Relaxed structures from a DFT study of these cases:
- Au (Fm-3m)
- pseudomorphic Au on monolayer WS2

They can include metastable forms and reference structures, such as a clean host or a free molecule. Learned potentials proposed many of the starting structures, and made any amorphous part.

Whole layers (AuS2W), relaxed in r2SCAN+rVV10:
4
Lattice="3.1701 0 0 1.5851 2.7454 0 0 0 25.1" pbc="T T F"
S 1.585 0.919 1.67
W 3.17 0.004 3.233
S 1.585 0.919 4.798
Au 3.17 1.817 7.711

Whole layers (AuS2W), relaxed in r2SCAN+rVV10:
4
Lattice="3.1701 0 0 1.5851 2.7454 0 0 0 25.1" pbc="T T F"
S 1.291 1.085 1.671
W 2.876 0.17 3.234
S 1.292 1.084 4.799
Au 2.465 2.237 7.708

Whole layers (AuS2W), relaxed in r2SCAN+rVV10:
4
Lattice="3.1701 0 0 1.5851 2.7454 0 0 0 25.1" pbc="T T F"
S 1.783 0.564 1.761
W 1.783 2.394 3.325
S 1.783 0.564 4.89
Au 1.784 0.596 7.676

Whole layers (AuS2W), relaxed in PBEsol:
4
Lattice="3.1463 0 0 1.5732 2.7248 0 0 0 24.9115" pbc="T T F"
S 1.571 0.909 1.909
W 3.144 0.001 3.478
S 1.571 0.909 5.049
Au 1.579 0.905 7.695

Whole layers (AuS2W), relaxed in rev-vdW-DF2:
4
Lattice="3.1733 0 0 1.5866 2.7482 0 0 0 25.1254" pbc="T T F"
S 1.587 0.916 1.891
W 1.587 2.748 3.468
S 1.587 0.916 5.046
Au 1.584 0.917 7.877

Whole layers (Au2S2W), relaxed in r2SCAN+rVV10:
5
Lattice="3.1701 0 0 1.5851 2.7454 0 0 0 25.1" pbc="T T F"
S 1.127 0.447 1.858
W 4.297 2.278 3.424
S 1.127 0.447 4.994
Au 1.127 0.448 7.445
Au 2.713 1.363 9.539

Whole layers (Au2S2W), relaxed in r2SCAN+rVV10:
5
Lattice="3.1701 0 0 1.5851 2.7454 0 0 0 25.1" pbc="T T F"
S 1.287 0.354 1.894
W 1.287 2.185 3.459
S 1.287 0.354 5.028
Au 1.284 0.358 7.482
Au 1.283 2.189 9.578

Whole layers (Au2S2W), relaxed in PBEsol:
5
Lattice="3.1463 0 0 1.5732 2.7248 0 0 0 24.9115" pbc="T T F"
S 1.571 0.91 2.02
W 3.144 0.001 3.591
S 1.571 0.909 5.165
Au 1.574 0.908 7.582
Au 3.147 1.816 9.679

Whole layers (Au2S2W), relaxed in rev-vdW-DF2:
5
Lattice="3.1733 0 0 1.5866 2.7482 0 0 0 25.1254" pbc="T T F"
S 1.583 0.918 2.007
W 3.17 0.002 3.586
S 1.583 0.918 5.168
Au 1.589 0.915 7.682
Au 3.176 1.831 9.824

Whole layers (Au3S2W), relaxed in r2SCAN+rVV10:
6
Lattice="3.1701 0 0 1.5851 2.7454 0 0 0 25.1" pbc="T T F"
S 1.583 0.915 2.056
W 3.168 0 3.621
S 1.584 0.915 5.188
Au 1.584 0.916 7.634
Au 3.168 1.832 9.737
Au 1.584 0.917 11.852

Whole layers (Au3S2W), relaxed in r2SCAN+rVV10:
6
Lattice="3.1701 0 0 1.5851 2.7454 0 0 0 25.1" pbc="T T F"
S 1.719 0.994 2.093
W 0.134 0.079 3.658
S 1.719 0.994 5.225
Au 1.711 0.99 7.674
Au 3.298 1.906 9.762
Au 0.128 0.076 11.856

Whole layers (Au3S2W), relaxed in PBEsol:
6
Lattice="3.1463 0 0 1.5732 2.7248 0 0 0 24.9115" pbc="T T F"
S 1.571 0.909 2.027
W 3.145 0.001 3.596
S 1.572 0.909 5.169
Au 1.572 0.909 7.586
Au 3.145 1.818 9.681
Au 3.145 0.001 11.775

Whole layers (Au3S2W), relaxed in rev-vdW-DF2:
6
Lattice="3.1733 0 0 1.5866 2.7482 0 0 0 25.1254" pbc="T T F"
S 1.585 0.916 2.021
W 3.172 0 3.599
S 1.585 0.916 5.179
Au 1.585 0.916 7.663
Au 3.171 1.834 9.786
Au 3.171 0.002 11.914
